Relaxed point defects in Zn2GaO2N (Cmc21)

Each is one defect in a periodic cell, named by the atoms that it adds and removes. Nearby atoms may have rearranged, and its site needn't be the most stable one. Unless it was free, the lattice is the bulk crystal's, which may come from another functional.

Ga in place of one O atom (Ga13N12O23Zn24, charge +3), loosely relaxed in r2SCAN:
72
Lattice="-9.6066 0 0 -4.8033 8.3852 0 0 0 -10.4587" pbc="T T T"
Zn -1.58 0.922 -10.436
O -6.328 1.854 -10.142
O -3.313 1.812 -9.851
O -8.083 4.629 -9.859
O -12.88 7.399 -9.902
O -6.363 7.399 -9.86
N -9.604 1.889 -9.769
O -11.168 4.604 -9.844
N -9.617 7.506 -9.806
N -4.819 4.674 -9.738
Zn -5.766 2.366 -8.417
Ga -9.724 1.986 -7.916
Zn -8.063 4.675 -7.859
Ga -4.757 4.823 -7.854
Zn -12.857 7.352 -7.934
Zn -6.375 7.424 -7.86
Ga -9.618 7.501 -7.939
Zn -3.235 1.849 -7.839
Zn -11.159 4.625 -7.843
O -1.572 0.969 -7.252
O -6.321 3.819 -7.28
O -3.27 3.756 -7.269
O -11.157 6.559 -7.275
O -8.092 6.597 -7.274
N -5 0.917 -7.196
N -9.581 3.667 -7.135
N -4.792 6.547 -7.128
Ga -7.022 1.035 -6.754
Ga -4.74 0.848 -5.238
Zn -1.557 0.922 -5.222
Ga -9.611 3.655 -5.243
Zn -6.377 3.776 -5.234
Zn -3.242 3.768 -5.239
Ga -4.819 6.448 -5.241
Zn -11.147 6.499 -5.233
Zn -8.037 6.521 -5.248
O -6.473 1.736 -4.958
O -3.269 1.84 -4.695
O -8.076 4.61 -4.66
O -11.147 4.611 -4.649
N -4.815 4.685 -4.564
O -12.855 7.308 -4.554
O -6.348 7.413 -4.64
N -9.602 7.488 -4.593
Zn -8.203 0.817 -4.463
N -9.707 1.947 -4.457
Zn -3.255 1.859 -2.656
Ga -4.817 4.703 -2.682
Ga -9.607 7.472 -2.702
Ga -9.738 1.968 -2.555
Zn -11.186 4.622 -2.623
Zn -8.112 4.645 -2.645
Zn -6.381 7.424 -2.614
Zn -12.866 7.291 -2.487
Zn -6.385 1.856 -2.425
O -8.116 0.936 -2.132
O -6.387 3.766 -2.104
O -8.083 6.543 -2.051
N -4.803 0.855 -2.039
O -1.606 0.946 -1.982
O -3.287 3.75 -2.039
O -11.128 6.534 -2.032
N -9.634 3.697 -1.88
N -4.867 6.422 -1.905
Ga -4.755 0.807 -0.165
Zn -6.401 3.887 -0.129
Zn -8.076 0.918 -0.028
Ga -9.619 3.676 -0.009
Zn -3.256 3.743 -0.025
Ga -4.844 6.432 -0.031
Zn -11.143 6.499 -0.023
Zn -8.065 6.536 -0.039

Ga in place of one O atom (Ga13N12O23Zn24, charge +5), loosely relaxed in r2SCAN:
72
Lattice="-9.6066 0 0 -4.8033 8.3852 0 0 0 -10.4587" pbc="T T T"
Ga -4.803 0.859 -10.446
Zn -3.235 3.82 -10.383
N -9.612 1.903 -10.029
O -6.348 7.438 -10.047
O -6.335 1.893 -9.86
O -11.08 4.612 -9.896
O -8.069 4.618 -9.93
O -12.813 7.449 -9.91
O -3.266 1.87 -9.849
N -4.783 4.827 -9.708
N -9.581 7.509 -9.738
Ga -9.87 2.159 -8.257
Zn -6.498 7.299 -8.14
Zn -12.734 7.187 -8.006
Zn -6.073 2.095 -7.949
Zn -11.119 4.665 -7.887
Zn -8.067 4.653 -7.931
Ga -9.592 7.535 -7.873
Zn -3.307 1.912 -7.834
Ga -4.789 4.839 -7.847
O -1.51 0.937 -7.489
O -6.317 3.901 -7.255
O -3.263 3.861 -7.268
O -8.057 6.543 -7.279
N -9.565 3.613 -7.223
O -11.106 6.54 -7.238
N -4.834 0.903 -7.131
N -4.791 6.847 -7.047
Ga -0.532 0.203 -6.097
Ga -9.595 3.544 -5.338
Zn -3.226 3.744 -5.258
Zn -8.062 6.464 -5.272
Ga -4.835 0.858 -5.247
Zn -6.366 3.732 -5.241
Zn -11.03 6.447 -5.216
Ga -4.673 6.325 -5.136
N -9.662 1.651 -4.759
O -6.271 7.47 -4.765
Zn -7.876 0.829 -4.673
O -11.097 4.51 -4.714
O -8.095 4.53 -4.721
O -6.326 1.855 -4.598
O -12.763 7.299 -4.597
O -3.453 1.931 -4.517
N -4.803 4.625 -4.521
N -9.537 7.502 -4.548
Zn -1.899 0.991 -4.213
Zn -11.147 4.613 -2.692
Zn -8.011 4.614 -2.701
Ga -9.575 7.503 -2.663
Ga -9.549 1.867 -2.602
Ga -4.781 4.703 -2.627
Zn -6.285 1.898 -2.536
Zn -12.744 7.32 -2.537
Zn -6.37 7.308 -2.484
Zn -3.458 2.003 -2.415
O -1.58 0.949 -2.2
O -8.014 0.914 -2.143
N -9.577 3.638 -2.088
O -8.061 6.503 -2.074
O -6.32 3.787 -2.003
O -11.062 6.49 -2.04
N -4.755 6.464 -1.968
N -4.832 0.822 -1.86
O -3.227 3.839 -1.949
Ga -9.571 3.721 -0.205
Zn -1.649 0.962 -0.107
Zn -8.101 6.521 -0.064
Ga -4.758 6.505 -0.098
Zn -7.966 0.962 -0.05
Zn -6.316 3.837 -0.001
Zn -11.073 6.523 -0.047

Ga in place of one O atom (Ga13N12O23Zn24, charge -1, atomic moments summing to 1.4 μB), loosely relaxed in r2SCAN:
72
Lattice="-9.6066 0 0 -4.8033 8.3852 0 0 0 -10.4587" pbc="T T T"
Zn -8.063 0.953 -10.382
O -6.302 1.873 -10.033
O -12.873 7.35 -10.022
O -3.273 1.852 -9.883
N -9.658 1.958 -9.853
O -11.179 4.637 -9.885
O -8.082 4.654 -9.872
O -6.357 7.426 -9.868
N -4.808 4.702 -9.762
N -9.594 7.521 -9.765
Zn -6.194 1.981 -8.051
Zn -12.788 7.107 -8.052
Ga -9.576 1.925 -7.948
Zn -3.231 1.857 -7.861
Zn -11.159 4.556 -7.871
Ga -4.819 4.718 -7.875
Ga -9.6 7.528 -7.875
Zn -8.073 4.646 -7.838
Zn -6.318 7.462 -7.838
O -1.574 0.992 -7.29
O -6.345 3.8 -7.269
O -3.276 3.762 -7.276
O -11.051 6.432 -7.287
O -8.038 6.575 -7.287
N -4.777 0.909 -7.17
N -9.615 3.667 -7.159
N -4.791 6.448 -7.153
Ga -7.826 0.749 -6.982
Ga -4.844 0.905 -5.269
Zn -1.505 0.97 -5.278
Ga -9.612 3.645 -5.272
Ga -4.768 6.472 -5.258
Zn -11.208 6.59 -5.264
Zn -8.057 6.561 -5.271
Zn -6.376 3.724 -5.25
Zn -3.256 3.753 -5.245
Zn -8.012 0.917 -4.738
O -3.247 1.828 -4.692
O -11.154 4.638 -4.684
O -8.078 4.639 -4.676
O -6.339 7.431 -4.69
N -4.823 4.704 -4.574
N -9.615 7.518 -4.579
O -6.241 1.912 -4.447
N -9.655 1.954 -4.43
O -12.881 7.273 -4.411
Zn -3.258 1.851 -2.689
Zn -11.181 4.653 -2.681
Zn -8.078 4.656 -2.665
Ga -4.831 4.725 -2.697
Ga -9.607 7.518 -2.696
Zn -6.378 7.451 -2.677
Ga -9.665 1.969 -2.556
Zn -6.332 1.871 -2.464
Zn -12.879 7.386 -2.444
O -3.282 3.77 -2.066
O -8.072 6.564 -2.057
O -8.091 0.977 -2.018
O -1.582 0.96 -2.023
O -6.376 3.807 -2.035
O -11.118 6.551 -2.031
N -4.76 0.857 -1.941
N -9.629 3.741 -1.921
N -4.889 6.444 -1.926
Ga -4.761 0.854 -0.073
Ga -4.867 6.429 -0.061
Zn -1.581 0.95 -0.012
Ga -9.622 3.712 -0.048
Zn -6.382 3.814 -0.041
Zn -3.267 3.757 -0.046
Zn -11.099 6.532 -0.038
Zn -8.056 6.56 -0.034

Ga in place of one O atom (Ga13N12O23Zn24, charge +2, atomic moments summing to 0.7 μB), relaxed in r2SCAN:
72
Lattice="-9.6066 0 0 -4.8033 8.3852 0 0 0 -10.4587" pbc="T T T"
Zn -1.561 0.947 -10.43
Zn -11.138 6.507 -10.446
O -6.312 1.875 -10.144
O -3.291 1.818 -9.868
O -11.157 4.597 -9.863
O -8.073 4.648 -9.867
O -12.868 7.407 -9.857
O -6.355 7.419 -9.862
N -9.583 1.901 -9.783
N -4.799 4.696 -9.757
N -9.607 7.523 -9.801
Zn -5.997 2.324 -8.322
Zn -3.258 1.839 -7.854
Ga -9.562 1.977 -7.905
Zn -11.153 4.562 -7.86
Ga -4.751 4.815 -7.875
Zn -12.813 7.312 -7.85
Ga -9.625 7.51 -7.928
Zn -6.35 7.461 -7.856
Zn -8.064 4.706 -7.849
O -1.526 1.01 -7.285
O -3.276 3.747 -7.273
O -6.313 3.913 -7.273
O -11.102 6.469 -7.296
O -8.073 6.633 -7.273
N -5.007 0.92 -7.206
N -9.572 3.684 -7.134
N -4.796 6.53 -7.125
Ga -7.17 0.987 -6.765
Ga -4.792 0.855 -5.265
Zn -1.563 0.932 -5.266
Ga -9.61 3.652 -5.25
Zn -6.395 3.764 -5.252
Zn -11.166 6.501 -5.26
Zn -8.055 6.539 -5.25
Zn -3.251 3.762 -5.247
Ga -4.834 6.421 -5.242
O -6.492 1.76 -4.921
O -3.286 1.824 -4.715
O -8.085 4.626 -4.655
O -11.152 4.601 -4.647
N -4.831 4.664 -4.557
O -6.352 7.418 -4.646
N -9.626 7.495 -4.588
Zn -8.223 0.739 -4.533
N -9.693 1.929 -4.472
O -12.878 7.227 -4.486
Zn -3.252 1.851 -2.68
Ga -4.821 4.706 -2.678
Ga -9.616 7.485 -2.698
Ga -9.715 1.958 -2.57
Zn -11.181 4.625 -2.625
Zn -8.105 4.654 -2.647
Zn -6.376 7.432 -2.618
Zn -6.387 1.854 -2.465
Zn -12.859 7.288 -2.46
O -8.109 0.929 -2.123
O -3.286 3.748 -2.05
O -6.387 3.765 -2.099
O -8.083 6.555 -2.054
N -4.802 0.865 -2.031
O -1.598 0.953 -1.992
O -11.119 6.529 -2.003
N -9.625 3.694 -1.896
N -4.872 6.424 -1.891
Ga -4.753 0.833 -0.15
Zn -6.381 3.888 -0.118
Zn -8.053 0.923 -0.021
Ga -9.599 3.676 -0.022
Zn -3.252 3.742 -0.032
Ga -4.829 6.455 -0.015
Zn -8.056 6.556 -0.035

Ga in place of one O atom (Ga13N12O23Zn24, charge +4, atomic moments summing to 0.6 μB), loosely relaxed in r2SCAN:
72
Lattice="-9.6066 0 0 -4.8033 8.3852 0 0 0 -10.4587" pbc="T T T"
Zn -3.242 3.793 -10.403
N -9.612 1.909 -9.97
O -6.351 7.432 -10.015
O -6.346 1.873 -9.865
O -3.271 1.851 -9.863
O -11.106 4.62 -9.899
O -8.072 4.62 -9.921
O -12.838 7.441 -9.886
N -4.792 4.786 -9.725
N -9.594 7.502 -9.75
Ga -9.747 2.062 -8.154
Zn -6.499 7.299 -8.087
Zn -6.128 2.036 -7.939
Zn -11.141 4.649 -7.894
Zn -8.073 4.637 -7.92
Ga -4.795 4.808 -7.859
Zn -12.768 7.284 -7.949
Ga -9.611 7.518 -7.882
Zn -3.303 1.888 -7.841
O -1.554 0.922 -7.451
O -3.269 3.823 -7.272
O -6.331 3.854 -7.262
O -8.083 6.529 -7.278
N -9.591 3.63 -7.214
O -11.133 6.54 -7.245
N -4.84 0.884 -7.136
N -4.819 6.687 -7.085
Ga -0.321 0.254 -6.195
Ga -4.824 0.859 -5.252
Ga -9.585 3.589 -5.33
Zn -3.226 3.753 -5.264
Zn -8.021 6.511 -5.275
Zn -6.361 3.737 -5.249
Ga -4.686 6.324 -5.167
Zn -11.033 6.461 -5.226
Zn -7.873 0.846 -4.809
O -6.212 7.529 -4.827
N -9.63 1.748 -4.663
O -11.104 4.535 -4.701
O -8.075 4.574 -4.715
O -6.318 1.854 -4.6
O -12.771 7.308 -4.6
O -3.435 1.928 -4.532
N -4.803 4.631 -4.513
N -9.531 7.504 -4.548
Zn -1.846 1.014 -4.309
Zn -11.148 4.622 -2.677
Zn -8.019 4.623 -2.692
Ga -9.581 7.504 -2.662
Ga -9.541 1.899 -2.619
Ga -4.787 4.704 -2.623
Zn -6.303 1.885 -2.544
Zn -6.362 7.349 -2.49
Zn -12.772 7.353 -2.546
Zn -3.423 1.975 -2.444
O -1.575 0.965 -2.203
O -8.023 0.928 -2.106
O -8.053 6.52 -2.074
N -9.58 3.659 -2.044
O -6.329 3.781 -2.01
O -3.233 3.826 -1.968
O -11.083 6.509 -2.041
N -4.767 6.465 -1.955
N -4.83 0.829 -1.873
Ga -9.587 3.711 -0.159
Zn -1.625 0.964 -0.081
Zn -8.096 6.522 -0.055
Ga -4.77 6.482 -0.077
Ga -4.811 0.854 0
Zn -7.996 0.952 -0.048
Zn -6.33 3.813 -0.004
Zn -11.108 6.53 -0.037

Ga in place of one N atom (Ga13N11O24Zn24, charge +2), loosely relaxed in r2SCAN:
72
Lattice="-9.6066 0 0 -4.8033 8.3852 0 0 0 -10.4587" pbc="T T T"
O -11.056 4.636 -9.98
O -7.95 4.789 -9.954
O -6.391 1.889 -9.879
O -3.252 1.855 -9.885
O -6.333 7.401 -9.867
O -12.871 7.51 -9.897
N -4.724 4.724 -9.768
N -9.631 7.555 -9.774
Ga -9.713 2.242 -9.146
Zn -11.173 4.601 -7.934
Zn -8.043 4.596 -7.943
Ga -4.782 4.707 -7.888
Zn -12.855 7.383 -7.864
Ga -9.628 7.503 -7.891
Zn -6.38 1.84 -7.839
Zn -3.267 1.804 -7.843
Zn -6.406 7.348 -7.848
N -9.612 3.451 -7.361
O -3.238 3.724 -7.289
O -6.345 3.755 -7.301
O -11.143 6.48 -7.307
O -8.13 6.472 -7.289
N -4.843 0.864 -7.161
N -4.811 6.457 -7.153
O -8 0.86 -7.132
O -1.8 0.746 -6.949
Ga -9.731 1.532 -6.862
Ga -4.813 0.881 -5.28
Ga -9.601 3.718 -5.334
Zn -3.263 3.743 -5.274
Zn -6.311 3.768 -5.292
Ga -4.804 6.435 -5.268
Zn -11.141 6.552 -5.289
Zn -8.075 6.56 -5.282
Zn -7.877 0.853 -5.058
Zn -1.781 0.808 -4.924
N -9.631 1.855 -4.765
O -11.134 4.615 -4.773
O -8.062 4.612 -4.792
O -6.313 1.881 -4.624
O -3.339 1.872 -4.561
O -6.357 7.312 -4.56
O -12.859 7.359 -4.62
N -9.613 7.522 -4.555
N -4.784 4.702 -4.545
Ga -9.617 1.953 -2.776
Zn -7.98 4.716 -2.766
Zn -11.184 4.698 -2.723
Ga -4.78 4.746 -2.667
Ga -9.619 7.552 -2.669
Zn -6.314 1.923 -2.625
Zn -3.296 1.892 -2.551
Zn -12.861 7.405 -2.619
Zn -6.348 7.406 -2.554
N -9.573 3.741 -2.175
O -8.09 1.008 -2.131
O -6.341 3.817 -2.056
O -3.226 3.803 -2.055
O -11.146 6.577 -2.051
O -8.083 6.586 -2.062
O -1.505 1.015 -2.026
N -4.832 0.899 -1.902
N -4.788 6.476 -1.901
Ga -9.41 3.876 -0.313
Zn -7.9 0.923 -0.181
Ga -4.825 0.909 -0.022
Zn -1.654 0.853 -0.012
Zn -6.291 3.822 -0.038
Zn -3.193 3.785 -0.043
Ga -4.781 6.464 -0.025
Zn -11.151 6.576 -0.037
Zn -8.073 6.657 -0.046

Ga in place of one N atom (Ga13N11O24Zn24, charge +4), loosely relaxed in r2SCAN:
72
Lattice="-9.6066 0 0 -4.8033 8.3852 0 0 0 -10.4587" pbc="T T T"
Zn -11.13 6.513 -10.436
Zn -8.07 6.519 -10.444
O -6.361 1.843 -9.939
O -3.253 1.84 -9.937
O -11.133 4.565 -9.867
O -8.086 4.571 -9.867
O -12.905 7.518 -9.903
O -6.266 7.553 -9.889
N -4.803 4.745 -9.752
N -9.598 7.506 -9.768
Ga -9.627 1.117 -9.179
Zn -6.377 1.859 -7.904
Zn -3.244 1.857 -7.9
Ga -4.803 4.709 -7.87
Ga -9.608 7.526 -7.887
Zn -11.17 4.624 -7.834
Zn -8.047 4.626 -7.841
Zn -12.828 7.364 -7.828
Zn -6.391 7.361 -7.823
O -8.27 1.031 -7.72
O -1.347 1.038 -7.701
O -3.251 3.746 -7.277
O -6.357 3.751 -7.276
O -11.144 6.563 -7.275
O -8.075 6.561 -7.275
N -4.813 0.907 -7.21
N -4.805 6.474 -7.169
N -9.606 3.791 -7.035
Ga -9.6 1.965 -6.738
Ga -4.804 0.882 -5.328
Zn -6.341 3.802 -5.27
Zn -3.255 3.795 -5.269
Ga -4.799 6.442 -5.291
Zn -11.142 6.579 -5.261
Zn -8.069 6.578 -5.261
Ga -9.602 3.953 -5.137
Zn -7.918 0.898 -4.791
Zn -1.676 0.899 -4.805
O -6.304 1.887 -4.674
O -3.296 1.876 -4.677
N -9.6 1.964 -4.738
O -12.871 7.399 -4.658
O -6.341 7.4 -4.671
O -11.196 4.693 -4.563
O -8.011 4.696 -4.56
N -4.797 4.723 -4.544
N -9.604 7.543 -4.548
Ga -9.607 1.939 -2.725
Zn -6.241 1.936 -2.66
Zn -3.373 1.933 -2.668
Ga -4.802 4.729 -2.669
Zn -6.372 7.305 -2.659
Ga -9.606 7.518 -2.66
Zn -11.194 4.659 -2.561
Zn -8.021 4.66 -2.559
Zn -12.839 7.299 -2.644
O -8.046 0.961 -2.277
O -1.561 0.963 -2.284
N -9.607 3.635 -1.957
O -6.334 3.781 -2.017
O -3.27 3.776 -2.017
O -11.131 6.562 -1.985
O -8.073 6.565 -1.988
N -4.806 0.868 -1.916
N -4.807 6.466 -1.924
Zn -7.709 0.818 -0.38
Zn -1.913 0.823 -0.396
Ga -9.607 3.734 -0.092
Ga -4.798 6.455 -0.056
Ga -4.808 0.862 -0.037
Zn -6.322 3.777 -0.012
Zn -3.287 3.773 -0.014

Ga in place of one N atom (Ga13N11O24Zn24, charge -2), loosely relaxed in r2SCAN:
72
Lattice="-9.6066 0 0 -4.8033 8.3852 0 0 0 -10.4587" pbc="T T T"
Zn -6.416 3.736 -10.438
Zn -3.257 3.758 -10.435
O -6.273 1.838 -9.869
O -3.345 1.857 -9.866
O -11.193 4.686 -9.863
O -8.092 4.652 -9.865
O -12.788 7.211 -9.859
O -6.421 7.292 -9.878
Ga -9.592 1.542 -9.792
N -4.842 4.693 -9.791
N -9.595 7.517 -9.786
Zn -6.408 1.826 -7.855
Zn -3.19 1.833 -7.855
Zn -11.127 4.628 -7.854
Zn -8.086 4.634 -7.859
Ga -4.812 4.741 -7.914
Zn -12.87 7.525 -7.871
Ga -9.599 7.529 -7.899
Zn -6.337 7.535 -7.875
Ga -9.572 1.924 -7.581
O -6.347 3.775 -7.275
O -3.263 3.78 -7.285
O -11.14 6.573 -7.28
O -8.055 6.575 -7.28
N -4.795 0.899 -7.195
N -4.804 6.491 -7.187
O -7.971 0.943 -6.987
O -1.599 0.968 -7.022
N -9.603 3.742 -7.003
Ga -4.796 0.896 -5.321
Zn -6.349 3.779 -5.272
Zn -3.253 3.781 -5.28
Ga -4.797 6.463 -5.312
Zn -11.147 6.571 -5.28
Zn -8.048 6.571 -5.28
Zn -1.544 0.978 -5.053
Ga -9.601 3.719 -5.14
Zn -8.027 0.971 -5.021
O -3.3 1.884 -4.662
O -6.333 7.394 -4.655
O -6.28 1.888 -4.642
O -11.185 4.676 -4.629
O -8.024 4.678 -4.619
O -12.866 7.382 -4.647
N -9.599 7.54 -4.569
N -4.799 4.73 -4.55
N -9.593 1.974 -4.434
Zn -3.316 1.903 -2.672
Ga -4.81 4.736 -2.663
Zn -12.868 7.371 -2.652
Zn -6.347 7.381 -2.657
Ga -9.602 7.536 -2.686
Zn -6.298 1.897 -2.645
Zn -11.186 4.65 -2.628
Zn -8.039 4.654 -2.614
Ga -9.599 1.927 -2.521
O -7.966 0.919 -2.252
O -1.637 0.933 -2.257
O -11.13 6.572 -2.059
O -8.075 6.575 -2.06
N -9.614 3.748 -1.962
O -6.34 3.782 -2.03
O -3.277 3.783 -2.03
N -4.798 0.877 -1.923
N -4.807 6.463 -1.918
Zn -7.766 0.72 -0.216
Zn -1.846 0.802 -0.243
Ga -4.802 0.873 -0.034
Ga -9.669 3.691 -0.044
Zn -11.094 6.515 -0.041
Zn -8.093 6.499 -0.03
Ga -4.815 6.463 -0.021

Ga in place of one N atom (Ga13N11O24Zn24, charge +3, atomic moments summing to 0.7 μB), loosely relaxed in r2SCAN:
72
Lattice="-9.6066 0 0 -4.8033 8.3852 0 0 0 -10.4587" pbc="T T T"
Zn -11.107 6.479 -10.453
Ga -9.59 3.654 -10.438
O -6.391 1.805 -9.964
O -3.21 1.791 -9.963
O -11.143 4.588 -9.865
O -8.057 4.603 -9.864
O -6.376 7.333 -9.925
O -12.845 7.364 -9.927
N -4.787 4.676 -9.763
N -9.612 7.511 -9.772
Ga -9.619 1.416 -9.221
Zn -6.376 1.879 -7.922
Zn -3.237 1.872 -7.918
Zn -8.048 4.66 -7.853
Ga -4.797 4.719 -7.885
Zn -12.852 7.409 -7.893
Zn -6.367 7.407 -7.9
Ga -9.611 7.544 -7.894
Zn -11.163 4.65 -7.846
O -8.267 1.089 -7.747
O -1.341 1.099 -7.721
O -6.356 3.769 -7.277
O -3.245 3.76 -7.273
O -11.16 6.596 -7.276
O -8.062 6.6 -7.276
N -4.811 0.932 -7.215
N -4.807 6.492 -7.19
N -9.6 3.83 -7.003
Ga -9.596 1.991 -6.727
Ga -4.804 0.904 -5.33
Zn -6.348 3.813 -5.274
Zn -3.25 3.805 -5.269
Ga -4.805 6.454 -5.316
Zn -11.15 6.592 -5.272
Zn -8.066 6.595 -5.272
Ga -9.603 3.97 -5.113
Zn -7.925 0.912 -4.778
Zn -1.669 0.917 -4.789
O -6.308 1.899 -4.666
O -3.295 1.888 -4.663
N -9.598 1.981 -4.711
O -12.881 7.411 -4.662
O -6.338 7.415 -4.67
O -8.007 4.714 -4.55
N -4.798 4.736 -4.556
N -9.609 7.558 -4.566
O -11.201 4.71 -4.549
Ga -9.611 1.942 -2.669
Ga -4.801 4.721 -2.676
Zn -6.378 7.293 -2.652
Ga -9.615 7.525 -2.677
Zn -6.262 1.931 -2.633
Zn -3.353 1.916 -2.632
Zn -12.847 7.29 -2.646
Zn -11.175 4.645 -2.535
Zn -8.042 4.647 -2.539
O -8.047 0.948 -2.252
O -1.566 0.947 -2.255
O -6.336 3.784 -2.022
O -3.27 3.773 -2.026
O -11.131 6.563 -2.014
O -8.094 6.564 -2.026
N -4.814 0.868 -1.924
N -9.607 3.634 -1.895
N -4.81 6.453 -1.927
Zn -7.759 0.695 -0.33
Zn -1.811 0.687 -0.319
Ga -4.805 6.401 -0.051
Ga -4.8 0.856 -0.045
Zn -3.249 3.736 -0.012
Zn -6.342 3.756 -0.006
Zn -8.116 6.486 -0.006

Ga in place of one N atom (Ga13N11O24Zn24, charge +1, atomic moments summing to 0.6 μB), loosely relaxed in r2SCAN:
72
Lattice="-9.6066 0 0 -4.8033 8.3852 0 0 0 -10.4587" pbc="T T T"
O -11.143 4.719 -9.978
O -8.048 4.731 -9.974
O -6.311 1.896 -9.878
O -3.296 1.892 -9.876
O -12.861 7.462 -9.895
O -6.349 7.458 -9.889
N -4.794 4.744 -9.774
N -9.606 7.555 -9.775
Ga -9.597 2.066 -9.271
Zn -11.153 4.571 -7.95
Zn -8.065 4.572 -7.95
Ga -4.803 4.712 -7.893
Zn -12.833 7.383 -7.859
Zn -6.383 7.386 -7.862
Ga -9.605 7.501 -7.892
Zn -6.377 1.82 -7.841
Zn -3.239 1.818 -7.843
N -9.612 3.481 -7.312
O -6.353 3.746 -7.293
O -3.252 3.743 -7.294
O -11.117 6.47 -7.31
O -8.095 6.471 -7.304
N -4.808 0.865 -7.164
N -4.804 6.462 -7.154
O -7.875 0.789 -6.982
O -1.738 0.79 -6.982
Ga -9.61 1.528 -7
Ga -4.805 0.88 -5.284
Ga -9.608 3.7 -5.339
Zn -6.33 3.756 -5.284
Zn -3.271 3.751 -5.283
Ga -4.803 6.444 -5.267
Zn -11.145 6.552 -5.299
Zn -8.067 6.551 -5.294
Zn -7.877 0.851 -4.983
Zn -1.729 0.85 -4.985
O -11.144 4.615 -4.77
O -8.069 4.612 -4.772
N -9.606 1.858 -4.732
O -6.286 1.879 -4.584
O -3.322 1.873 -4.581
O -12.857 7.335 -4.579
O -6.359 7.335 -4.582
N -9.608 7.516 -4.564
N -4.799 4.704 -4.549
Ga -9.612 1.955 -2.757
Zn -11.208 4.701 -2.741
Zn -8.009 4.701 -2.743
Ga -4.802 4.754 -2.669
Ga -9.611 7.545 -2.679
Zn -6.314 1.912 -2.583
Zn -3.299 1.905 -2.579
Zn -12.864 7.412 -2.579
Zn -6.359 7.414 -2.577
N -9.609 3.745 -2.168
O -8.085 1.007 -2.078
O -1.526 1.008 -2.072
O -6.354 3.816 -2.055
O -3.252 3.811 -2.055
O -11.14 6.581 -2.058
O -8.08 6.578 -2.063
N -4.811 0.887 -1.908
N -4.808 6.481 -1.902
Ga -9.586 3.836 -0.291
Zn -7.873 0.925 -0.088
Zn -1.706 0.935 -0.068
Ga -4.8 0.905 -0.026
Zn -6.353 3.818 -0.031
Zn -3.242 3.81 -0.032
Ga -4.806 6.487 -0.023
Zn -11.141 6.61 -0.04
Zn -8.064 6.618 -0.041

Ga in place of one N atom (Ga13N11O24Zn24, charge -1, atomic moments summing to 0.7 μB), loosely relaxed in r2SCAN:
72
Lattice="-9.6066 0 0 -4.8033 8.3852 0 0 0 -10.4587" pbc="T T T"
Zn -3.212 3.735 -10.446
Zn -6.37 3.75 -10.441
O -6.332 1.823 -9.88
O -3.284 1.812 -9.884
O -11.145 4.656 -9.867
O -8.033 4.677 -9.856
O -12.804 7.282 -9.865
O -6.421 7.254 -9.86
Ga -9.63 1.568 -9.777
N -4.785 4.678 -9.787
N -9.613 7.522 -9.78
Ga -4.797 4.732 -7.907
Ga -9.605 7.528 -7.892
Zn -6.347 7.513 -7.855
Zn -6.4 1.842 -7.841
Zn -3.205 1.83 -7.845
Zn -11.124 4.63 -7.846
Zn -8.081 4.639 -7.845
Zn -12.869 7.504 -7.845
Ga -9.603 1.925 -7.553
O -6.342 3.777 -7.278
O -3.252 3.769 -7.283
O -11.147 6.571 -7.282
O -8.065 6.576 -7.275
N -4.805 0.9 -7.195
N -4.805 6.481 -7.186
O -7.984 0.95 -7.035
O -1.617 0.956 -7.026
N -9.601 3.743 -7.002
Ga -4.804 0.898 -5.317
Zn -6.348 3.784 -5.269
Zn -3.25 3.78 -5.272
Ga -4.803 6.461 -5.308
Zn -11.149 6.57 -5.276
Zn -8.06 6.573 -5.273
Zn -8.036 0.974 -5.061
Zn -1.563 0.976 -5.056
Ga -9.603 3.728 -5.136
O -6.3 1.885 -4.65
O -3.31 1.882 -4.656
O -12.872 7.396 -4.659
O -6.339 7.396 -4.66
O -11.185 4.679 -4.623
O -8.024 4.679 -4.62
N -9.608 7.545 -4.564
N -9.6 1.969 -4.452
N -4.797 4.729 -4.545
Zn -6.308 1.907 -2.661
Zn -3.326 1.902 -2.669
Ga -4.801 4.735 -2.659
Zn -12.876 7.379 -2.673
Zn -6.348 7.377 -2.673
Ga -9.613 7.547 -2.681
Zn -11.185 4.668 -2.622
Zn -8.031 4.668 -2.622
Ga -9.617 1.945 -2.548
O -7.993 0.94 -2.215
O -1.638 0.939 -2.245
O -8.08 6.589 -2.055
N -9.609 3.757 -1.966
O -6.337 3.787 -2.021
O -3.267 3.781 -2.025
O -11.145 6.59 -2.047
N -4.817 0.89 -1.915
N -4.807 6.468 -1.915
Zn -7.761 0.698 -0.258
Zn -1.834 0.686 -0.272
Ga -9.57 3.728 -0.057
Ga -4.807 0.879 -0.03
Ga -4.811 6.445 -0.022
Zn -11.107 6.503 -0.029
Zn -8.112 6.514 -0.034
